Relaxed point defects in Li2ZnSi2Te2Se4 (Fdd2)

Each is one defect in a periodic cell, named by the atoms that it adds and removes. Nearby atoms may have rearranged, and its site needn't be the most stable one. Unless it was free, the lattice is the bulk crystal's, which may come from another functional.

Te in place of one Li atom (Li11Se24Si12Te13Zn6, charge -2, atomic moments summing to 0.6 μB), relaxed in r2SCAN:
66
Lattice="0 0 -10.6245 0 12.6138 -5.3123 12.6602 0 -5.3123" pbc="T T T"
Li 10.873 10.543 -18.576
Se 10.744 8.294 -17.378
Se 6.374 12.276 -17.341
Zn 8.493 12.609 -16.162
Si 12.616 8.287 -16.082
Li 8.67 8.309 -15.935
Li 12.378 4.27 -15.842
Se 12.118 1.858 -15.09
Te 8.255 2.039 -14.84
Se 0.202 10.313 -14.837
Te 12.583 10.514 -14.842
Te 4.182 10.567 -14.766
Se 8.455 6.094 -14.734
Se 4.237 6.661 -14.695
Se 8.599 10.55 -14.741
Si 10.481 1.94 -13.559
Zn 6.374 6.453 -13.546
Si 2.015 10.372 -13.454
Si 10.466 10.409 -13.44
Li 6.585 10.741 -13.146
Li 5.972 1.951 -13.047
Te 10.679 4.138 -12.309
Te 2.126 4.248 -12.154
Se 6.175 4.395 -12.236
Te 2.052 8.159 -12.192
Te 10.476 8.177 -12.229
Se 10.547 0.18 -12.14
Se 6.568 8.422 -12.095
Se 1.825 12.081 -12.053
Se 10.509 12.107 -11.992
Si 4.335 4.326 -10.891
Si 8.408 8.309 -10.761
Li 8.305 4.253 -10.731
Li 4.486 8.427 -10.619
Te 4.545 2.022 -9.89
Se 4.382 6.12 -9.524
Te 8.47 10.505 -9.485
Se 4.57 10.701 -9.549
Se 8.452 2.017 -9.353
Se 12.5 5.961 -9.386
Se 0.075 6.526 -9.366
Se 8.347 6.49 -9.439
Te 12.55 1.814 -9.174
Zn 2.301 6.522 -8.366
Si 6.457 2.128 -8.259
Zn 10.458 6.284 -8.218
Si 6.291 10.521 -8.157
Li 2.521 10.757 -8.101
Li 10.329 1.901 -7.486
Te 1.905 2.537 -7.361
Te 6.335 4.326 -6.932
Te 6.323 8.313 -6.877
Se 2.399 8.511 -6.857
Se 6.029 0.424 -6.843
Se 10.272 4.312 -6.712
Se 2.207 4.955 -6.495
Zn 3.725 0.991 -6.221
Zn 0.024 12.357 -5.582
Si 4.223 8.417 -5.485
Si 0.136 4.036 -5.419
Si 8.403 4.275 -5.439
Li 0.301 8.043 -5.394
Li 4.157 4.301 -5.044
Se 3.953 1.988 -3.957
Si 2.064 1.954 -2.673
Se 2.194 0.163 -1.289

Te in place of one Zn atom (Li12Se24Si12Te13Zn5, charge +1, atomic moments summing to 0.6 μB), relaxed in r2SCAN:
66
Lattice="0 0 -10.6245 0 12.6138 -5.3123 12.6602 0 -5.3123" pbc="T T T"
Li 10.675 10.658 -18.352
Se 10.776 8.29 -17.402
Se 6.256 12.393 -17.376
Li 8.662 8.195 -15.988
Si 12.601 8.307 -16.049
Li 12.398 4.308 -15.9
Se 8.54 10.506 -14.876
Te 12.526 10.587 -14.888
Te 8.484 2.016 -14.836
Te 4.118 10.619 -14.838
Se 12.42 2.065 -14.654
Se 8.464 6.037 -14.691
Se 12.621 6.538 -14.673
Se 4.185 6.601 -14.704
Se 0.155 10.324 -14.44
Zn 6.326 6.31 -13.529
Si 10.363 10.5 -13.544
Si 10.556 2.091 -13.368
Li 6.084 2.025 -13.278
Si 2.131 10.509 -13.271
Li 6.544 10.62 -13.276
Te 2.174 4.32 -12.179
Te 10.487 8.377 -12.165
Se 10.272 12.375 -12.22
Se 6.102 4.293 -12.089
Te 10.579 4.32 -12.14
Te 2.11 8.283 -12.069
Se 6.555 8.34 -12.095
Se 10.539 0.322 -11.968
Se 2.109 12.347 -11.985
Zn 8.371 0.011 -10.887
Si 4.27 4.277 -10.738
Si 8.38 8.352 -10.737
Li 8.131 4.336 -10.571
Li 4.557 8.276 -10.533
Se 8.199 2.03 -9.462
Te 4.246 2.05 -9.495
Se 4.467 10.612 -9.497
Te 8.404 10.579 -9.491
Se 4.247 6.055 -9.354
Se 8.425 6.558 -9.382
Zn 2.103 6.344 -8.214
Zn 10.555 6.274 -8.21
Si 6.375 2.057 -8.107
Li 10.326 2.093 -8.085
Li 2.367 10.628 -8.072
Si 6.269 10.598 -8.111
Li 1.847 1.977 -7.871
Te 6.423 4.296 -6.901
Te 6.236 8.363 -6.892
Se 6.388 0.254 -6.76
Se 1.873 4.309 -6.811
Se 10.348 4.265 -6.775
Se 2.307 8.39 -6.803
Te 0.08 12.13 -5.916
Zn 4.275 0.052 -5.565
Si 0.051 4.284 -5.452
Si 4.15 8.38 -5.453
Si 8.496 4.249 -5.44
Li 3.987 4.446 -5.399
Li 0.285 8.213 -5.299
Te 0.136 2.025 -4.257
Se 4.108 2.165 -4.264
Se 0.038 6.04 -4.047
Si 2.285 2.184 -2.913
Se 2.517 0.35 -1.605

Te in place of one Si atom (Li12Se24Si11Te13Zn6, charge +2), loosely relaxed in r2SCAN:
66
Lattice="0 0 -10.6245 0 12.6138 -5.3123 12.6602 0 -5.3123" pbc="T T T"
Li 10.849 10.649 -18.622
Se 10.822 8.389 -17.403
Se 6.346 12.346 -17.394
Zn 8.477 12.516 -16.245
Si 8.572 4.298 -15.972
Li 12.401 4.367 -15.977
Li 8.78 8.318 -15.885
Te 4.223 10.549 -14.863
Te 8.489 2.055 -14.804
Se 4.29 6.534 -14.754
Se 0.295 10.58 -14.782
Se 12.411 2.106 -14.716
Se 12.658 6.563 -14.725
Se 8.683 10.594 -14.721
Se 8.509 6.098 -14.636
Zn 6.359 6.292 -13.475
Si 10.575 2.074 -13.374
Si 2.131 10.568 -13.416
Si 10.549 10.589 -13.403
Li 6.07 1.952 -13.293
Li 6.597 10.555 -13.25
Te 2.054 4.497 -12.453
Te 10.543 4.295 -12.154
Te 2.131 8.361 -12.152
Te 10.519 8.367 -12.175
Se 6.04 4.201 -12.144
Se 6.51 8.303 -12.056
Se 2.183 12.386 -12.088
Se 10.615 0.262 -12.034
Se 10.562 12.402 -12.048
Si 4.08 4.166 -10.982
Si 8.396 8.356 -10.782
Zn 4.25 12.5 -10.819
Si 0.009 8.377 -10.748
Li 8.096 4.411 -10.629
Li 4.525 8.129 -10.433
Te 3.797 1.684 -10.15
Te 8.356 10.622 -9.604
Se 8.306 2.031 -9.549
Te 0.024 10.604 -9.47
Se 4.225 5.719 -9.353
Se 12.645 6.056 -9.422
Se 8.433 6.599 -9.38
Se 4.403 10.518 -9.377
Te 6.191 2.074 -8.152
Zn 2.101 6.253 -8.233
Zn 10.552 6.363 -8.189
Si 6.301 10.544 -8.117
Li 1.803 1.978 -7.962
Li 10.329 2.014 -7.921
Li 2.453 10.646 -7.754
Te 6.359 8.331 -6.874
Se 1.861 4.252 -6.785
Se 10.316 4.306 -6.798
Se 2.399 8.287 -6.822
Te 6.397 4.472 -6.656
Se 6.503 0.15 -6.53
Si 0.006 4.264 -5.467
Si 4.237 8.321 -5.484
Zn 12.556 0.048 -5.385
Li 0.324 8.277 -5.328
Li 3.864 4.314 -5.24
Te 0.013 1.997 -4.284
Se 4.005 2.01 -4.165
Si 2.124 2.235 -2.93
Se 2.112 0.565 -1.301

Te in place of one Si atom (Li12Se24Si11Te13Zn6, charge +1, atomic moments summing to 0.6 μB), loosely relaxed in r2SCAN:
66
Lattice="0 0 -10.6245 0 12.6138 -5.3123 12.6602 0 -5.3123" pbc="T T T"
Li 10.845 10.624 -18.638
Se 10.808 8.376 -17.408
Se 6.346 12.344 -17.384
Zn 8.5 12.543 -16.273
Si 12.647 8.369 -16.055
Si 8.526 4.377 -15.964
Li 12.394 4.359 -15.98
Li 8.769 8.311 -15.885
Te 4.205 10.573 -14.867
Te 8.473 2.094 -14.838
Se 12.432 2.085 -14.768
Se 0.268 10.585 -14.793
Se 8.686 10.598 -14.756
Te 12.657 10.595 -14.798
Se 4.236 6.57 -14.673
Se 12.649 6.555 -14.717
Se 8.551 6.141 -14.569
Zn 6.365 6.317 -13.486
Si 10.59 2.067 -13.433
Si 2.101 10.566 -13.431
Si 10.528 10.595 -13.408
Li 6.055 1.956 -13.29
Li 6.59 10.533 -13.302
Te 2.089 4.372 -12.36
Te 10.578 4.28 -12.18
Te 2.096 8.361 -12.159
Te 10.52 8.377 -12.163
Se 10.62 0.244 -12.111
Se 6.069 4.232 -12.148
Se 6.521 8.325 -12.053
Se 2.147 12.37 -12.086
Se 10.516 12.394 -12.044
Si 4.158 4.197 -10.902
Si 8.398 8.364 -10.767
Zn 4.218 12.487 -10.812
Li 8.129 4.391 -10.648
Li 4.507 8.178 -10.487
Te 3.968 1.803 -9.984
Se 8.361 2.03 -9.603
Te 8.372 10.609 -9.559
Se 4.232 5.854 -9.376
Se 8.44 6.586 -9.395
Se 4.398 10.503 -9.363
Zn 2.102 6.254 -8.225
Zn 10.563 6.348 -8.199
Te 6.259 2.06 -8.118
Si 6.294 10.542 -8.104
Li 1.833 1.978 -7.984
Li 10.307 2.027 -7.913
Li 2.398 10.622 -7.801
Se 1.889 4.248 -6.776
Se 10.292 4.33 -6.782
Se 2.38 8.281 -6.803
Te 6.328 8.338 -6.843
Se 6.434 0.034 -6.555
Te 6.386 4.638 -6.634
Zn 12.597 0.039 -5.5
Si 0.027 4.254 -5.462
Si 4.206 8.325 -5.448
Li 0.313 8.282 -5.308
Li 3.903 4.329 -5.204
Te 0.003 2.009 -4.262
Se 3.988 1.985 -4.162
Se 0.005 6.053 -4.108
Si 2.115 2.104 -2.88
Se 2.072 0.364 -1.41

Li in place of one Se atom (Li13Se23Si12Te12Zn6, charge +1), relaxed in r2SCAN:
66
Lattice="0 0 -10.6245 0 12.6138 -5.3123 12.6602 0 -5.3123" pbc="T T T"
Li 10.76 10.59 -18.567
Se 6.373 12.44 -17.456
Se 10.752 8.332 -17.425
Si 12.598 8.344 -16.095
Li 12.448 4.353 -16.033
Li 8.709 8.263 -15.919
Te 8.522 2.043 -14.879
Te 4.123 10.596 -14.887
Te 12.553 10.605 -14.878
Se 12.453 2.053 -14.75
Se 0.208 10.514 -14.783
Se 8.638 10.575 -14.798
Se 8.449 6.038 -14.724
Se 4.196 6.594 -14.717
Se 12.623 6.558 -14.731
Zn 6.328 6.305 -13.536
Li 6.137 2.094 -13.402
Si 10.584 2.081 -13.396
Si 2.04 10.6 -13.393
Si 10.463 10.559 -13.431
Li 6.59 10.617 -13.302
Te 2.174 4.217 -12.268
Te 2.056 8.347 -12.21
Te 10.476 8.355 -12.186
Se 10.57 0.244 -12.091
Se 6.113 4.295 -12.097
Te 10.61 4.266 -12.125
Se 6.518 8.351 -12.119
Se 10.459 12.422 -12.141
Se 2.079 12.372 -12.03
Li 3.912 0.188 -11.509
Zn 8.482 0.021 -10.842
Si 4.222 4.334 -10.822
Si 8.355 8.349 -10.774
Li 8.156 4.354 -10.609
Li 4.461 8.329 -10.6
Zn 12.144 12.54 -10.482
Te 8.361 10.587 -9.552
Te 4.194 2.14 -9.489
Se 8.194 2.051 -9.489
Se 4.227 6.09 -9.41
Se 8.405 6.572 -9.403
Se 4.389 10.658 -9.424
Zn 2.092 6.26 -8.25
Zn 10.544 6.305 -8.235
Si 6.372 2.02 -8.131
Li 10.342 2.061 -8.071
Li 2.255 10.376 -8.13
Si 6.26 10.581 -8.131
Li 1.791 1.995 -7.85
Te 6.362 4.258 -6.909
Te 6.277 8.374 -6.879
Se 6.34 0.219 -6.798
Se 1.886 4.276 -6.778
Se 10.33 4.283 -6.823
Se 2.29 8.295 -6.797
Zn 4.242 0.102 -5.553
Si 8.484 4.267 -5.494
Si 4.152 8.339 -5.495
Si 0.076 4.218 -5.386
Li 3.935 4.344 -5.282
Li 0.226 8.21 -5.329
Se 4.05 2.084 -4.171
Te 0.164 2.02 -4.122
Se 0.016 6.05 -4.07
Si 2.307 1.784 -2.618

Li in place of one Se atom (Li13Se23Si12Te12Zn6, charge +3), relaxed in r2SCAN:
66
Lattice="0 0 -10.6245 0 12.6138 -5.3123 12.6602 0 -5.3123" pbc="T T T"
Li 10.763 10.608 -18.439
Se 6.445 12.418 -17.482
Se 10.722 8.291 -17.427
Li 4.176 12.555 -16.548
Si 12.553 8.342 -16.099
Zn 8.488 12.608 -16.102
Li 8.691 8.252 -15.905
Li 12.155 4.37 -15.821
Te 8.482 2.004 -14.901
Te 12.506 10.599 -14.896
Se 12.403 2.023 -14.758
Se 8.62 10.558 -14.77
Se 8.462 6.007 -14.736
Se 4.201 6.551 -14.704
Se 12.646 6.58 -14.705
Se 0.176 10.481 -14.721
Te 4.172 10.499 -14.748
Zn 6.352 6.363 -13.577
Si 10.535 2.089 -13.409
Si 10.45 10.528 -13.413
Si 2.019 10.578 -13.371
Li 6.242 2.103 -13.266
Li 6.675 10.659 -13.169
Te 10.537 4.352 -12.252
Te 10.501 8.324 -12.179
Se 6.098 4.332 -12.138
Te 2.048 4.373 -12.095
Te 2.066 8.369 -12.122
Se 6.56 8.356 -12.13
Se 10.462 12.407 -12.148
Se 10.59 0.329 -12
Se 2.019 12.392 -12.048
Zn 4.18 12.578 -11.001
Si 12.642 4.331 -10.848
Si 4.297 4.367 -10.8
Si 8.385 8.328 -10.771
Li 8.149 4.372 -10.624
Li 4.571 8.328 -10.608
Zn 12.064 12.476 -10.424
Se 8.143 2.062 -9.506
Te 4.14 2.151 -9.526
Te 8.409 10.565 -9.545
Se 12.645 6.018 -9.377
Se 4.23 6.102 -9.393
Se 8.373 6.558 -9.394
Se 4.438 10.665 -9.446
Li 2.284 9.813 -8.614
Zn 2.101 6.298 -8.199
Zn 10.493 6.286 -8.237
Si 6.333 2.062 -8.144
Si 6.306 10.552 -8.147
Li 10.225 2.027 -8.024
Li 1.748 2.003 -7.903
Te 6.323 4.293 -6.925
Te 6.27 8.352 -6.881
Se 1.874 4.276 -6.8
Se 10.29 4.25 -6.841
Se 6.317 0.3 -6.749
Se 2.267 8.285 -6.719
Si 8.45 4.239 -5.505
Si 4.16 8.312 -5.47
Li 4.002 4.372 -5.358
Li 0.191 8.217 -5.284
Te 0.07 2.021 -4.336
Se 4.067 1.973 -4.046
Si 2.171 2.681 -3.217

Li in place of one Se atom (Li13Se23Si12Te12Zn6, charge -1), loosely relaxed in r2SCAN:
66
Lattice="0 0 -10.6245 0 12.6138 -5.3123 12.6602 0 -5.3123" pbc="T T T"
Li 10.754 10.613 -18.568
Se 10.749 8.304 -17.418
Se 6.263 12.475 -17.389
Si 12.59 8.309 -16.071
Li 12.478 4.223 -15.945
Li 8.694 8.285 -15.942
Se 12.426 1.902 -14.874
Te 8.494 2.064 -14.844
Se 4.193 6.564 -14.754
Te 12.556 10.538 -14.847
Te 4.092 10.557 -14.824
Se 8.62 10.574 -14.815
Se 8.42 6.062 -14.746
Se 12.588 6.509 -14.718
Se 0.144 10.499 -14.677
Si 10.666 2.017 -13.476
Zn 6.308 6.314 -13.522
Li 6.077 2.106 -13.387
Si 1.952 10.531 -13.375
Si 10.438 10.581 -13.414
Li 6.569 10.583 -13.337
Te 2.204 4.361 -12.26
Te 10.416 8.321 -12.21
Se 10.538 0.23 -12.085
Te 10.6 4.189 -12.121
Se 6.126 4.319 -12.056
Te 2.087 8.326 -12.115
Se 6.46 8.352 -12.073
Se 2.075 12.361 -12.055
Se 10.641 12.265 -12.001
Li 3.386 0.225 -11.457
Zn 8.437 0.027 -10.875
Si 4.222 4.388 -10.789
Si 8.335 8.365 -10.763
Li 8.19 4.334 -10.57
Li 4.417 8.403 -10.483
Te 4.194 2.167 -9.491
Te 8.305 10.617 -9.537
Se 8.242 2.026 -9.449
Se 8.401 6.584 -9.384
Se 4.221 6.114 -9.333
Se 4.278 10.744 -9.339
Zn 2.046 6.277 -8.219
Zn 10.554 6.279 -8.22
Si 6.379 2.005 -8.15
Si 6.189 10.652 -8.109
Li 10.365 1.884 -7.889
Li 1.679 1.952 -7.941
Li 2.099 10.646 -7.819
Te 6.425 4.271 -6.971
Te 6.234 8.431 -6.874
Se 6.324 0.192 -6.835
Se 1.845 4.245 -6.809
Se 10.35 4.259 -6.8
Se 2.256 8.32 -6.79
Zn 0.646 12.333 -6.034
Zn 4.213 0.122 -5.592
Si 8.497 4.259 -5.482
Li 3.979 4.436 -5.488
Si 4.111 8.357 -5.478
Si 0.059 4.174 -5.382
Li 0.192 8.277 -5.262
Se 4.17 2.237 -4.389
Se 0.003 6.032 -4.096
Te 0.243 2.027 -4.044
Si 2.533 1.961 -2.703

Li in place of one Se atom (Li13Se23Si12Te12Zn6, charge +2, atomic moments summing to 0.5 μB), relaxed in r2SCAN:
66
Lattice="0 0 -10.6245 0 12.6138 -5.3123 12.6602 0 -5.3123" pbc="T T T"
Li 10.745 10.592 -18.506
Se 6.41 12.433 -17.468
Se 10.733 8.304 -17.43
Si 12.57 8.337 -16.101
Li 12.329 4.358 -15.954
Li 8.694 8.252 -15.919
Te 8.499 2.025 -14.886
Te 12.517 10.601 -14.895
Se 12.416 2.039 -14.755
Te 4.131 10.563 -14.834
Se 8.619 10.56 -14.786
Se 8.46 6.02 -14.731
Se 4.206 6.582 -14.703
Se 12.625 6.566 -14.717
Se 0.18 10.502 -14.749
Zn 6.349 6.321 -13.55
Si 10.553 2.085 -13.397
Si 10.446 10.537 -13.423
Si 2.021 10.598 -13.381
Li 6.178 2.095 -13.348
Li 6.609 10.629 -13.254
Te 2.116 4.338 -12.198
Te 10.568 4.302 -12.174
Te 10.482 8.335 -12.181
Te 2.055 8.363 -12.174
Se 10.57 0.273 -12.057
Se 6.1 4.304 -12.112
Se 6.534 8.348 -12.126
Se 10.444 12.411 -12.149
Se 2.045 12.387 -12.031
Li 4.056 0.082 -11.38
Zn 8.486 0.006 -10.809
Si 4.25 4.357 -10.811
Si 8.363 8.339 -10.772
Li 8.143 4.363 -10.608
Li 4.503 8.34 -10.613
Zn 12.071 12.509 -10.443
Se 8.159 2.056 -9.497
Te 4.158 2.153 -9.505
Te 8.376 10.576 -9.548
Se 4.229 6.107 -9.407
Se 8.382 6.567 -9.396
Se 4.407 10.667 -9.432
Li 2.255 10.084 -8.362
Zn 2.094 6.269 -8.241
Zn 10.513 6.288 -8.24
Si 6.346 2.039 -8.134
Li 10.285 2.04 -8.058
Si 6.278 10.571 -8.135
Li 1.753 1.994 -7.878
Te 6.34 4.274 -6.912
Te 6.265 8.366 -6.88
Se 6.317 0.249 -6.784
Se 1.877 4.268 -6.8
Se 10.307 4.261 -6.837
Se 2.265 8.263 -6.745
Zn 4.203 0.055 -5.603
Si 0.035 4.271 -5.461
Si 8.468 4.251 -5.5
Si 4.149 8.329 -5.481
Li 3.944 4.391 -5.327
Li 0.195 8.216 -5.292
Te 0.108 2.032 -4.223
Se 4.081 2.077 -4.164
Se 0.004 6.028 -4.061
Si 2.231 2.17 -2.851

Li in place of one Te atom (Li13Se24Si12Te11Zn6, charge +1), loosely relaxed in r2SCAN:
66
Lattice="0 0 -10.6245 0 12.6138 -5.3123 12.6602 0 -5.3123" pbc="T T T"
Li 10.81 10.629 -18.507
Se 10.751 8.319 -17.367
Se 6.307 12.52 -17.399
Si 12.576 8.308 -16.008
Li 12.414 4.281 -15.856
Li 8.682 8.386 -15.856
Te 8.545 2.092 -14.902
Se 0.186 10.48 -14.763
Te 12.551 10.55 -14.793
Se 12.503 1.977 -14.71
Se 8.507 6.085 -14.729
Se 4.228 6.514 -14.674
Se 8.562 10.706 -14.65
Se 12.651 6.515 -14.648
Te 4.177 10.388 -14.621
Zn 6.389 6.358 -13.535
Si 10.636 2.011 -13.402
Si 10.458 10.608 -13.367
Li 6.248 2.133 -13.32
Si 1.957 10.476 -13.338
Li 6.601 10.749 -12.988
Te 10.73 4.255 -12.183
Te 10.474 8.38 -12.151
Se 6.353 4.348 -12.084
Te 2.028 8.265 -12.102
Se 6.557 8.357 -12.063
Se 10.541 0.265 -11.978
Se 1.784 12.273 -11.983
Se 10.582 12.412 -12.031
Te 2.536 3.969 -11.641
Zn 8.404 0.111 -10.806
Li 8.428 4.401 -10.656
Si 8.39 8.363 -10.712
Li 4.49 8.285 -10.594
Li 4.252 0.234 -10.495
Si 4.824 4.191 -10.411
Se 4.468 10.693 -9.595
Se 8.089 2.174 -9.454
Te 8.363 10.64 -9.51
Se 4.331 6.104 -9.306
Se 8.481 6.583 -9.35
Si 6.009 2.803 -8.724
Zn 2.147 6.245 -8.196
Zn 10.642 6.319 -8.212
Li 2.375 10.534 -8.075
Si 6.222 10.675 -8.119
Se 4.683 1.112 -8.049
Li 2.051 1.889 -7.974
Li 10.18 2.017 -7.924
Te 6.281 8.457 -6.863
Se 1.988 4.207 -6.786
Se 10.389 4.286 -6.806
Te 6.359 4.529 -6.844
Se 2.343 8.312 -6.797
Zn 3.868 0.144 -5.548
Si 8.523 4.321 -5.512
Zn 0.023 12.56 -5.477
Si 0.168 4.217 -5.407
Si 4.162 8.28 -5.44
Li 4.007 4.324 -5.286
Li 0.264 8.208 -5.323
Se 4.088 2.061 -4.071
Te 0.169 2.058 -4.03
Se 0.143 6.014 -4.041
Si 2.307 2.016 -2.63
Se 2.179 0.088 -1.413

Li in place of one Te atom (Li13Se24Si12Te11Zn6, charge +3), loosely relaxed in r2SCAN:
66
Lattice="0 0 -10.6245 0 12.6138 -5.3123 12.6602 0 -5.3123" pbc="T T T"
Li 10.823 10.665 -18.64
Se 10.792 8.413 -17.439
Se 6.474 12.475 -17.398
Si 12.609 8.417 -16.078
Zn 8.586 12.541 -16.111
Li 8.764 8.326 -15.95
Li 12.261 4.413 -15.763
Te 8.469 2.115 -14.878
Se 0.275 10.6 -14.776
Te 12.618 10.633 -14.827
Se 12.4 2.087 -14.742
Se 8.536 6.122 -14.688
Se 4.263 6.527 -14.746
Se 12.593 6.648 -14.685
Te 4.244 10.432 -14.684
Se 8.694 10.558 -14.722
Zn 6.402 6.403 -13.595
Li 6.127 2.043 -13.358
Si 10.555 2.07 -13.408
Si 2.056 10.56 -13.375
Si 10.542 10.575 -13.374
Li 6.73 10.475 -13.209
Te 2 4.302 -12.167
Te 10.523 4.295 -12.152
Se 10.627 0.268 -12.064
Se 6.074 4.279 -12.094
Te 2.08 8.346 -12.15
Te 10.509 8.353 -12.138
Se 6.523 8.29 -12.02
Se 2.117 12.348 -12.024
Se 10.52 12.387 -12.026
Si 4.16 4.76 -11.116
Li 4.253 0.03 -10.955
Si 8.402 8.377 -10.723
Li 8.124 4.446 -10.473
Li 4.466 8.398 -10.531
Te 8.363 10.654 -9.559
Se 8.293 2.036 -9.431
Se 4.234 6.037 -9.346
Se 8.446 6.634 -9.306
Se 4.405 10.652 -9.344
Zn 2.025 6.37 -8.212
Zn 10.604 6.386 -8.203
Si 6.301 10.606 -8.09
Li 10.439 2.017 -7.907
Li 2.279 10.627 -7.926
Si 6.929 1.98 -7.706
Li 1.247 1.91 -7.458
Se 6.047 0.156 -7.001
Se 1.851 4.304 -6.856
Te 6.324 8.379 -6.862
Te 6.386 4.235 -6.838
Se 10.36 4.33 -6.805
Se 2.333 8.357 -6.774
Zn 12.588 0.039 -5.466
Si 0.026 4.33 -5.482
Si 4.193 8.316 -5.485
Zn 4.126 0.038 -5.399
Si 8.561 4.355 -5.435
Li 3.867 4.363 -5.348
Li 0.268 8.302 -5.275
Te 0.069 2.054 -4.296
Se 4.038 2.125 -4.135
Se 0.064 6.068 -4.065
Si 2.163 2.093 -2.869
Se 2.055 0.337 -1.441

Li in place of one Te atom (Li13Se24Si12Te11Zn6, charge -1), relaxed in r2SCAN:
66
Lattice="0 0 -10.6245 0 12.6138 -5.3123 12.6602 0 -5.3123" pbc="T T T"
Li 10.846 10.656 -18.594
Se 10.786 8.396 -17.393
Se 6.371 12.455 -17.368
Li 12.456 4.376 -16.025
Si 12.631 8.371 -16.05
Li 8.757 8.315 -15.831
Te 8.494 2.048 -14.918
Se 8.407 6.039 -14.767
Te 4.234 10.562 -14.792
Se 12.472 2.132 -14.705
Se 4.193 6.576 -14.707
Se 12.609 6.578 -14.699
Se 0.278 10.637 -14.748
Se 8.718 10.641 -14.741
Si 10.554 2.118 -13.456
Zn 6.315 6.235 -13.504
Li 6.114 2.08 -13.36
Si 2.112 10.571 -13.398
Si 10.547 10.634 -13.388
Li 6.686 10.666 -13.156
Te 2.129 4.41 -12.358
Te 10.519 8.408 -12.151
Se 10.586 0.289 -12.131
Se 6.05 4.266 -12.1
Te 10.52 4.305 -12.137
Se 6.568 8.339 -12.106
Te 2.096 8.362 -12.138
Se 2.303 12.388 -12.105
Se 10.627 12.43 -12.025
Zn 8.507 0.101 -10.829
Zn 4.415 12.566 -10.838
Si 4.147 3.952 -10.714
Si 12.657 4.354 -10.742
Si 8.384 8.358 -10.742
Li 8.02 4.255 -10.544
Li 4.569 8.195 -10.504
Li 4.164 1.387 -10.13
Se 4.158 5.942 -9.465
Te 0.005 10.609 -9.494
Te 8.412 10.579 -9.482
Se 8.2 2.004 -9.394
Se 12.608 6.169 -9.424
Se 8.405 6.551 -9.413
Se 4.449 10.565 -9.374
Si 6.108 1.815 -8.259
Zn 2.122 6.308 -8.268
Zn 10.507 6.35 -8.189
Li 10.226 2.018 -7.952
Si 6.297 10.607 -8.05
Li 2.419 10.718 -7.843
Li 1.059 1.882 -7.199
Te 6.315 4.178 -6.999
Se 1.831 4.321 -6.769
Se 10.316 4.317 -6.807
Se 2.37 8.364 -6.813
Te 6.336 8.384 -6.822
Se 6.533 0.217 -6.599
Si 8.391 4.273 -5.554
Si 4.201 8.345 -5.456
Li 3.994 4.341 -5.348
Li 0.304 8.364 -5.329
Se 3.989 2.034 -4.176
Te 0.014 2.073 -4.249
Si 2.155 2.166 -2.827
Se 2.23 0.411 -1.34
Zn 0.075 0.101 -0.178

Li in place of one Te atom (Li13Se24Si12Te11Zn6, charge -3), loosely relaxed in r2SCAN:
66
Lattice="0 0 -10.6245 0 12.6138 -5.3123 12.6602 0 -5.3123" pbc="T T T"
Li 10.872 10.574 -18.575
Se 10.777 8.306 -17.357
Se 6.342 12.424 -17.389
Li 12.465 4.42 -15.992
Li 8.673 8.288 -15.925
Te 8.467 2.042 -14.896
Se 4.243 6.486 -14.77
Se 8.75 10.599 -14.783
Se 12.432 2.144 -14.744
Se 8.405 6.032 -14.742
Te 4.167 10.509 -14.656
Se 0.302 10.738 -14.615
Se 12.512 6.529 -14.546
Si 10.55 2.097 -13.471
Zn 6.3 6.21 -13.458
Si 10.63 10.601 -13.48
Li 6.122 2.089 -13.251
Li 6.637 10.675 -13.241
Si 2.063 10.83 -12.968
Te 2.097 4.434 -12.378
Se 10.583 0.252 -12.168
Te 2.008 7.871 -12.233
Te 10.517 4.26 -12.121
Se 6.551 8.343 -12.117
Te 10.563 8.427 -12.118
Se 10.697 12.402 -12.124
Se 5.996 4.27 -12.003
Zn 8.502 0.052 -10.876
Si 0.057 8.162 -10.781
Si 8.386 8.365 -10.778
Si 12.656 4.331 -10.719
Si 4.048 3.986 -10.63
Li 4.353 8.164 -10.638
Li 8.031 4.251 -10.55
Li 3.902 1.449 -9.684
Te 0.078 10.527 -9.637
Se 8.311 1.995 -9.462
Te 8.39 10.55 -9.476
Se 4.4 10.659 -9.543
Se 4.148 5.957 -9.356
Se 12.546 6.15 -9.429
Se 8.387 6.555 -9.443
Si 6.224 1.808 -8.325
Zn 2.073 6.348 -8.221
Zn 10.464 6.331 -8.171
Si 6.213 10.628 -8.137
Li 10.308 1.996 -7.991
Li 2.409 10.674 -7.904
Se 2.868 0.543 -7.534
Li 0.966 1.97 -7.169
Te 6.363 4.16 -7.023
Te 6.227 8.407 -6.889
Se 10.313 4.283 -6.794
Se 1.824 4.339 -6.736
Se 2.32 8.383 -6.738
Se 6.663 0.242 -6.642
Zn 4.438 0.164 -5.689
Si 8.392 4.266 -5.535
Li 4.016 4.27 -5.381
Si 4.163 8.382 -5.365
Li 0.372 8.484 -5.1
Te 0.07 2.043 -4.242
Se 4.063 2.057 -4.096
Si 2.207 2.113 -2.752
Se 2.243 0.315 -1.327
Zn 0.096 0.023 -0.148
